Relaxed surfaces of CoMnO2 (Pna21)

Miller indices refer to the conventional cell with roughly a = 5.8 Å, b = 6.7 Å, c = 5.3 Å. A slab's termination, or an adsorbate's site, needn't be the most stable one. Unless it was free, the lattice is the bulk crystal's, which may come from another functional.

A (100) slab (8 Co, 8 Mn and 16 O atoms, net moment 20 μB), relaxed in r2SCAN+U:
32
Lattice="5.3392 0 0 0 6.5736 0 0 0 23.9573" pbc="T T F"
Mn 2.812 5.73 7.266
O 4.743 5.747 7.26
O 4.422 2.509 7.497
Co 2.594 2.461 7.557
Mn 5.335 0.868 8.134
O 1.974 4.14 8.099
Co 5.272 4.124 8.14
O 2.064 0.777 8.167
Co 2.719 0.821 10.104
O 4.702 0.789 10.126
Mn 2.709 4.104 10.064
O 4.762 4.148 10.089
O 2.094 2.433 11.039
Co 0.03 5.756 11.032
O 2.03 5.781 10.981
Mn 0.027 2.466 11.052
Co 2.703 2.469 12.947
O 4.762 5.719 12.94
Mn 2.696 5.752 12.926
O 4.7 2.493 12.997
Mn 0.039 0.815 13.914
O 2.094 0.862 13.889
Co 0.05 4.106 13.876
O 2.032 4.077 13.853
Co 2.605 0.839 15.837
O 4.734 4.058 15.811
Mn 2.667 4.155 15.845
O 4.646 0.843 15.881
Co 5.27 5.739 16.426
O 1.759 5.799 16.482
Mn 0.144 2.434 16.711
O 2.075 2.461 16.719

A (100) slab with O added as an adsorbate (8 Co, 8 Mn and 17 O atoms, net moment 14 μB), relaxed in r2SCAN+U with the first 8 atoms held:
33
Lattice="5.3392 0 0 0 6.5736 0 0 0 23.9573" pbc="T T F"
O 4.713 5.743 5.95
Mn 2.789 5.708 6.033
O 4.616 2.504 6.054
Co 2.796 2.463 6.325
Mn 0.001 0.846 6.833
Co 5.292 4.151 6.848
O 2.061 0.79 6.91
O 1.964 4.097 6.865
Co 2.692 0.817 8.843
O 4.679 0.794 8.842
Mn 2.684 4.118 8.827
O 4.731 4.16 8.792
O 1.995 5.788 9.732
O 2.064 2.437 9.772
Mn 5.338 2.476 9.759
Co 5.337 5.759 9.764
Co 2.678 2.488 11.675
O 4.676 2.528 11.706
Mn 2.691 5.747 11.663
O 4.757 5.716 11.688
Mn 0.032 0.85 12.602
O 2.078 0.863 12.592
O 2.014 4.088 12.595
Co 0.03 4.102 12.653
Co 2.575 0.85 14.537
O 4.598 0.866 14.519
O 4.71 4.043 14.61
Mn 2.63 4.126 14.599
O 1.723 2.452 15.206
O 1.853 5.792 15.253
Co 5.326 5.796 15.255
Mn 5.294 2.398 15.525
O 4.642 1.961 16.932

A (100) slab with O added as an adsorbate (8 Co, 8 Mn and 17 O atoms, net moment 14 μB), relaxed in r2SCAN+U with the first 8 atoms held:
33
Lattice="5.3392 0 0 0 6.5736 0 0 0 23.9573" pbc="T T F"
O 4.713 5.743 5.95
Mn 2.789 5.708 6.033
O 4.616 2.504 6.054
Co 2.796 2.463 6.325
Mn 0.001 0.846 6.833
Co 5.292 4.151 6.848
O 2.061 0.79 6.91
O 1.964 4.097 6.865
Co 2.681 0.815 8.844
O 4.665 0.798 8.844
Mn 2.668 4.123 8.833
O 4.71 4.173 8.777
O 1.97 5.794 9.75
O 2.05 2.434 9.783
Mn 5.331 2.495 9.751
Co 5.313 5.757 9.78
Co 2.665 2.477 11.687
O 4.649 2.6 11.681
O 4.707 5.69 11.691
Mn 2.646 5.758 11.678
Mn 5.293 0.869 12.517
O 1.994 0.87 12.629
O 1.983 4.079 12.599
Co 0.001 4.119 12.756
O 4.373 1.007 14.286
Mn 2.728 4.078 14.528
Co 2.47 0.851 14.567
O 4.784 4.066 14.743
O 1.953 5.775 15.096
O 1.866 2.43 15.228
Mn 5.291 2.2 15.525
Co 0.038 5.861 15.527
O 0.014 0.801 16.61

A (100) slab with O2H added as an adsorbate (8 Co, 1 H, 8 Mn and 18 O atoms, net moment 15 μB), relaxed in r2SCAN+U with the first 8 atoms held:
35
Lattice="5.3392 0 0 0 6.5736 0 0 0 23.9573" pbc="T T F"
O 4.713 5.743 5.95
Mn 2.789 5.708 6.033
O 4.616 2.504 6.054
Co 2.796 2.463 6.325
Mn 0.001 0.846 6.833
Co 5.292 4.151 6.848
O 2.061 0.79 6.91
O 1.964 4.097 6.865
O 4.646 0.808 8.811
Mn 2.673 4.113 8.831
O 4.721 4.149 8.789
Co 2.663 0.824 8.863
O 1.98 5.778 9.749
Co 5.316 5.779 9.719
O 2.04 2.449 9.811
Mn 5.315 2.46 9.76
O 4.697 5.776 11.611
Co 2.624 2.472 11.727
O 4.608 2.477 11.679
Mn 2.637 5.71 11.696
Co 5.321 4.123 12.47
O 1.955 0.83 12.554
Mn 5.244 0.844 12.722
O 1.976 4.071 12.749
O 4.485 4.21 14.209
Co 2.41 0.821 14.494
O 4.417 0.852 14.645
Mn 2.516 3.982 14.62
O 1.535 2.44 15.06
O 1.759 5.729 15.287
Co 5.167 5.719 15.253
Mn 4.961 2.619 15.476
O 3.346 3.727 16.423
H 2.97 5.564 16.52
O 3.821 5.085 16.759

A (100) slab with O2H added as an adsorbate (8 Co, 1 H, 8 Mn and 18 O atoms, net moment 15 μB), relaxed in r2SCAN+U with the first 8 atoms held:
35
Lattice="5.3392 0 0 0 6.5736 0 0 0 23.9573" pbc="T T F"
O 4.713 5.743 5.95
Mn 2.789 5.708 6.033
O 4.616 2.504 6.054
Co 2.796 2.463 6.325
Mn 0.001 0.846 6.833
Co 5.292 4.151 6.848
O 2.061 0.79 6.91
O 1.964 4.097 6.865
Co 2.684 0.821 8.838
O 4.665 0.808 8.82
Mn 2.678 4.098 8.833
O 4.728 4.146 8.804
O 1.987 5.786 9.718
Co 5.332 5.779 9.744
O 2.049 2.422 9.807
Mn 5.327 2.456 9.799
Mn 2.681 5.792 11.641
Co 2.65 2.445 11.711
O 4.65 2.465 11.74
O 4.738 5.815 11.657
Co 0.033 4.139 12.487
O 2.007 4.108 12.543
O 2.008 0.833 12.676
Mn 5.287 0.853 12.81
O 4.672 4.248 14.321
Co 2.446 0.839 14.616
Mn 2.533 4.113 14.558
O 4.481 0.923 14.818
O 1.505 2.455 15.091
Mn 5.064 2.716 15.442
Co 5.266 5.77 15.42
O 1.851 5.774 15.486
O 3.73 3.497 16.635
H 3.115 5.32 16.644
O 4.004 4.924 16.883

A (100) slab with OH added as an adsorbate (8 Co, 1 H, 8 Mn and 17 O atoms, net moment 19 μB), relaxed in r2SCAN+U with the first 8 atoms held:
34
Lattice="5.3392 0 0 0 6.5736 0 0 0 23.9573" pbc="T T F"
O 4.713 5.743 5.95
Mn 2.789 5.708 6.033
O 4.616 2.504 6.054
Co 2.796 2.463 6.325
Mn 0.001 0.846 6.833
Co 5.292 4.151 6.848
O 2.061 0.79 6.91
O 1.964 4.097 6.865
Co 2.681 0.815 8.847
O 4.667 0.794 8.834
Mn 2.68 4.131 8.828
O 4.728 4.15 8.795
O 1.979 5.79 9.745
O 2.058 2.446 9.762
Mn 5.333 2.463 9.765
Co 5.319 5.761 9.753
Co 2.668 2.513 11.661
O 4.663 2.482 11.709
Mn 2.64 5.742 11.691
O 4.709 5.72 11.669
O 2 0.899 12.548
Co 0.035 4.093 12.579
O 2.013 4.075 12.641
Mn 5.295 0.808 12.663
O 4.661 4.036 14.442
Co 2.379 0.927 14.486
O 4.392 0.811 14.644
Mn 2.488 4.195 14.724
O 1.349 5.893 14.909
Co 4.955 5.697 15.236
Mn 5.251 2.423 15.444
O 1.84 2.451 15.5
O 3.615 5.227 16.404
H 3.104 5.945 16.788

A (100) slab with OH added as an adsorbate (8 Co, 1 H, 8 Mn and 17 O atoms, net moment 17 μB), relaxed in r2SCAN+U with the first 8 atoms held:
34
Lattice="5.3392 0 0 0 6.5736 0 0 0 23.9573" pbc="T T F"
O 4.713 5.743 5.95
Mn 2.789 5.708 6.033
O 4.616 2.504 6.054
Co 2.796 2.463 6.325
Mn 0.001 0.846 6.833
Co 5.292 4.151 6.848
O 2.061 0.79 6.91
O 1.964 4.097 6.865
Co 2.682 0.814 8.845
O 4.668 0.794 8.834
Mn 2.682 4.129 8.827
O 4.73 4.146 8.797
O 1.978 5.79 9.74
O 2.058 2.445 9.76
Mn 5.334 2.461 9.771
Co 5.318 5.76 9.754
Co 2.672 2.513 11.658
O 4.666 2.473 11.717
Mn 2.639 5.747 11.687
O 4.71 5.72 11.67
O 2.001 0.902 12.545
Co 0.035 4.092 12.577
O 2.015 4.076 12.634
Mn 5.294 0.802 12.68
O 4.667 4.041 14.446
Co 2.381 0.961 14.482
O 4.377 0.843 14.658
Mn 2.49 4.227 14.711
O 1.321 5.922 14.861
Co 4.933 5.719 15.206
Mn 5.264 2.438 15.457
O 1.855 2.485 15.493
O 3.575 5.267 16.372
H 3.053 5.998 16.721

A (100) slab with OH added as an adsorbate (8 Co, 1 H, 8 Mn and 17 O atoms, net moment 15 μB), relaxed in r2SCAN+U with the first 8 atoms held:
34
Lattice="5.3392 0 0 0 6.5736 0 0 0 23.9573" pbc="T T F"
O 4.713 5.743 5.95
Mn 2.789 5.708 6.033
O 4.616 2.504 6.054
Co 2.796 2.463 6.325
Mn 0.001 0.846 6.833
Co 5.292 4.151 6.848
O 2.061 0.79 6.91
O 1.964 4.097 6.865
Co 2.684 0.824 8.835
O 4.665 0.801 8.815
Mn 2.67 4.108 8.841
O 4.724 4.143 8.806
O 1.981 5.797 9.72
Co 5.319 5.776 9.739
O 2.049 2.423 9.792
Mn 5.322 2.451 9.783
Mn 2.655 5.828 11.645
Co 2.659 2.439 11.694
O 4.651 2.421 11.718
O 4.722 5.814 11.65
O 1.975 4.106 12.469
Co 5.323 4.12 12.464
O 2.04 0.865 12.732
Mn 5.291 0.83 12.814
O 4.6 4.117 14.277
Mn 2.577 4.135 14.438
Co 2.527 0.863 14.67
O 4.534 0.835 14.812
O 1.893 2.455 15.249
O 1.858 5.819 15.15
Co 5.241 5.621 15.402
Mn 5.238 2.631 15.599
O 5.106 4.25 16.878
H 4.471 4.34 17.59

A (100) slab with OH added as an adsorbate (8 Co, 1 H, 8 Mn and 17 O atoms, net moment 15 μB), relaxed in r2SCAN+U with the first 8 atoms held:
34
Lattice="5.3392 0 0 0 6.5736 0 0 0 23.9573" pbc="T T F"
O 4.713 5.743 5.95
Mn 2.789 5.708 6.033
O 4.616 2.504 6.054
Co 2.796 2.463 6.325
Mn 0.001 0.846 6.833
Co 5.292 4.151 6.848
O 2.061 0.79 6.91
O 1.964 4.097 6.865
Co 2.687 0.821 8.842
O 4.67 0.804 8.833
Mn 2.679 4.109 8.829
O 4.725 4.144 8.792
O 1.987 5.789 9.729
Co 5.331 5.761 9.744
O 2.053 2.432 9.797
Mn 5.331 2.468 9.797
Co 2.667 2.476 11.698
O 4.664 2.498 11.745
O 4.729 5.73 11.652
Mn 2.672 5.763 11.658
O 2.052 0.86 12.64
Co 0.008 4.128 12.629
O 1.991 4.094 12.596
Mn 0.003 0.811 12.668
O 4.702 4.166 14.545
O 4.641 0.769 14.614
Co 2.625 0.854 14.558
Mn 2.643 4.143 14.574
O 1.802 5.782 15.28
Mn 0.036 2.468 15.416
O 1.979 2.452 15.385
Co 0.007 5.756 15.536
H 3.534 5.719 17.098
O 4.499 5.689 17.126

A (100) slab with O added as an adsorbate (8 Co, 8 Mn and 17 O atoms, net moment 16 μB), relaxed in r2SCAN+U with the first 8 atoms held:
33
Lattice="5.3392 0 0 0 6.5736 0 0 0 23.9573" pbc="T T F"
O 4.713 5.743 5.95
Mn 2.789 5.708 6.033
O 4.616 2.504 6.054
Co 2.796 2.463 6.325
Mn 0.001 0.846 6.833
Co 5.292 4.151 6.848
O 2.061 0.79 6.91
O 1.964 4.097 6.865
O 4.677 0.796 8.826
Mn 2.7 4.123 8.826
O 4.747 4.143 8.796
Co 2.692 0.834 8.853
Co 0.001 5.764 9.737
O 2.002 5.792 9.734
Mn 0.026 2.455 9.758
O 2.09 2.457 9.803
O 4.744 5.714 11.648
O 4.705 2.444 11.691
Co 2.714 2.505 11.717
Mn 2.672 5.76 11.674
Co 0.065 4.073 12.516
O 2.046 0.892 12.566
Mn 5.338 0.785 12.703
O 2.057 4.098 12.696
O 4.538 3.951 14.301
Co 2.414 0.881 14.546
O 4.44 0.812 14.65
Mn 2.563 4.379 14.634
O 1.284 5.806 14.735
Co 4.858 5.606 15.116
O 1.874 2.58 15.281
Mn 5.288 2.455 15.422
O 3.424 5.223 16.064

A (100) slab with O2H added as an adsorbate (8 Co, 1 H, 8 Mn and 18 O atoms, net moment 15 μB), relaxed in r2SCAN+U with the first 8 atoms held:
35
Lattice="5.3392 0 0 0 6.5736 0 0 0 23.9573" pbc="T T F"
O 4.713 5.743 5.95
Mn 2.789 5.708 6.033
O 4.616 2.504 6.054
Co 2.796 2.463 6.325
Mn 0.001 0.846 6.833
Co 5.292 4.151 6.848
O 2.061 0.79 6.91
O 1.964 4.097 6.865
Co 2.683 0.824 8.837
O 4.665 0.804 8.816
Mn 2.67 4.11 8.84
O 4.723 4.147 8.804
O 1.98 5.797 9.723
Co 5.319 5.777 9.739
O 2.048 2.425 9.792
Mn 5.322 2.456 9.781
O 4.721 5.809 11.649
Co 2.657 2.448 11.694
O 4.649 2.434 11.716
Mn 2.653 5.818 11.65
O 1.969 4.106 12.486
Co 5.317 4.123 12.485
O 2.044 0.867 12.724
Mn 5.297 0.833 12.788
O 4.595 4.117 14.3
Mn 2.576 4.137 14.461
Co 2.531 0.869 14.662
O 4.539 0.841 14.777
O 1.867 5.827 15.15
O 1.895 2.453 15.256
Co 5.258 5.659 15.398
Mn 5.251 2.611 15.576
O 4.943 4.288 16.773
O 0.192 4.381 18.107
H 4.724 4.453 18.634

A (100) slab with O2H added as an adsorbate (8 Co, 1 H, 8 Mn and 18 O atoms, net moment 19 μB), relaxed in r2SCAN+U with the first 8 atoms held:
35
Lattice="5.3392 0 0 0 6.5736 0 0 0 23.9573" pbc="T T F"
O 4.713 5.743 5.95
Mn 2.789 5.708 6.033
O 4.616 2.504 6.054
Co 2.796 2.463 6.325
Mn 0.001 0.846 6.833
Co 5.292 4.151 6.848
O 2.061 0.79 6.91
O 1.964 4.097 6.865
Co 2.685 0.81 8.838
O 4.669 0.8 8.831
Mn 2.677 4.119 8.834
O 4.727 4.153 8.802
O 1.981 5.788 9.735
O 2.053 2.429 9.763
Mn 5.328 2.463 9.775
Co 5.322 5.769 9.753
Co 2.663 2.469 11.661
O 4.66 2.481 11.721
Mn 2.658 5.791 11.67
O 4.725 5.77 11.674
Co 0.015 4.118 12.548
O 1.995 4.088 12.538
O 2.033 0.889 12.635
Mn 5.321 0.841 12.723
O 4.671 4.089 14.422
Mn 2.559 4.108 14.546
Co 2.538 0.884 14.575
O 4.555 0.769 14.73
O 1.639 5.811 15.055
Co 5.203 5.642 15.319
O 1.901 2.457 15.431
Mn 5.274 2.482 15.557
O 4.261 5.219 16.855
O 4.775 3.894 17.245
H 0.167 4.145 17.825

A (100) slab with O2H added as an adsorbate (8 Co, 1 H, 8 Mn and 18 O atoms, net moment 19 μB), relaxed in r2SCAN+U with the first 8 atoms held:
35
Lattice="5.3392 0 0 0 6.5736 0 0 0 23.9573" pbc="T T F"
O 4.713 5.743 5.95
Mn 2.789 5.708 6.033
O 4.616 2.504 6.054
Co 2.796 2.463 6.325
Mn 0.001 0.846 6.833
Co 5.292 4.151 6.848
O 2.061 0.79 6.91
O 1.964 4.097 6.865
Co 2.686 0.822 8.839
O 4.669 0.801 8.826
Mn 2.676 4.113 8.833
O 4.726 4.145 8.799
O 1.983 5.794 9.725
Co 5.322 5.766 9.743
O 2.051 2.432 9.78
Mn 5.325 2.46 9.785
Mn 2.661 5.787 11.648
Co 2.663 2.46 11.68
O 4.66 2.459 11.726
O 4.725 5.756 11.653
O 1.991 4.1 12.529
O 2.048 0.87 12.64
Co 5.335 4.111 12.559
Mn 5.312 0.814 12.731
O 4.637 4.128 14.422
Mn 2.613 4.192 14.497
Co 2.593 0.899 14.557
O 4.622 0.821 14.708
O 1.928 2.517 15.199
O 1.881 5.833 15.165
Co 0.002 5.71 15.395
Mn 5.296 2.531 15.495
O 4.866 5.132 17.141
O 5.187 3.697 17.287
H 0.62 3.745 17.866

A (100) slab with O2H added as an adsorbate (8 Co, 1 H, 8 Mn and 18 O atoms, net moment 15 μB), relaxed in r2SCAN+U with the first 8 atoms held:
35
Lattice="5.3392 0 0 0 6.5736 0 0 0 23.9573" pbc="T T F"
O 4.713 5.743 5.95
Mn 2.789 5.708 6.033
O 4.616 2.504 6.054
Co 2.796 2.463 6.325
Mn 0.001 0.846 6.833
Co 5.292 4.151 6.848
O 2.061 0.79 6.91
O 1.964 4.097 6.865
Co 2.687 0.82 8.837
O 4.666 0.799 8.822
Mn 2.674 4.109 8.836
O 4.723 4.148 8.797
O 1.982 5.794 9.734
O 2.053 2.425 9.8
Mn 5.332 2.46 9.786
Co 5.324 5.769 9.752
Co 2.67 2.455 11.7
O 4.659 2.458 11.72
Mn 2.663 5.799 11.657
O 4.724 5.775 11.661
O 1.982 4.098 12.529
Co 5.335 4.118 12.559
O 2.048 0.865 12.715
Mn 5.311 0.827 12.755
O 4.647 4.114 14.409
Mn 2.611 4.149 14.501
Co 2.535 0.857 14.652
O 4.514 0.86 14.694
O 1.838 5.836 15.14
O 1.929 2.44 15.286
Co 5.239 5.71 15.448
Mn 5.286 2.546 15.537
O 4.647 5.117 17.164
O 5.167 3.737 17.325
H 0.619 3.888 17.857

A (100) slab (8 Co, 8 Mn and 16 O atoms, net moment 16 μB), relaxed in r2SCAN+U with the first 8 atoms held:
32
Lattice="5.3392 0 0 0 6.5736 0 0 0 23.9573" pbc="T T F"
O 4.713 5.743 5.95
Mn 2.789 5.708 6.033
O 4.616 2.504 6.054
Co 2.796 2.463 6.325
Mn 0.001 0.846 6.833
Co 5.292 4.151 6.848
O 2.061 0.79 6.91
O 1.964 4.097 6.865
Co 2.68 0.818 8.847
O 4.663 0.798 8.829
Mn 2.672 4.116 8.835
O 4.718 4.153 8.786
O 1.982 5.791 9.75
Co 5.326 5.761 9.749
O 2.05 2.434 9.798
Mn 5.33 2.471 9.768
Co 2.656 2.475 11.706
O 4.652 2.505 11.706
O 4.721 5.72 11.658
Mn 2.661 5.759 11.687
Mn 0.002 0.83 12.62
Co 0.012 4.106 12.61
O 1.995 4.086 12.626
O 2.048 0.867 12.669
O 4.732 4.082 14.547
O 4.635 0.812 14.591
Co 2.623 0.866 14.606
Mn 2.673 4.136 14.62
Co 0.129 5.754 15.137
Mn 0.12 2.425 15.421
O 1.949 5.793 15.403
O 2.045 2.46 15.502
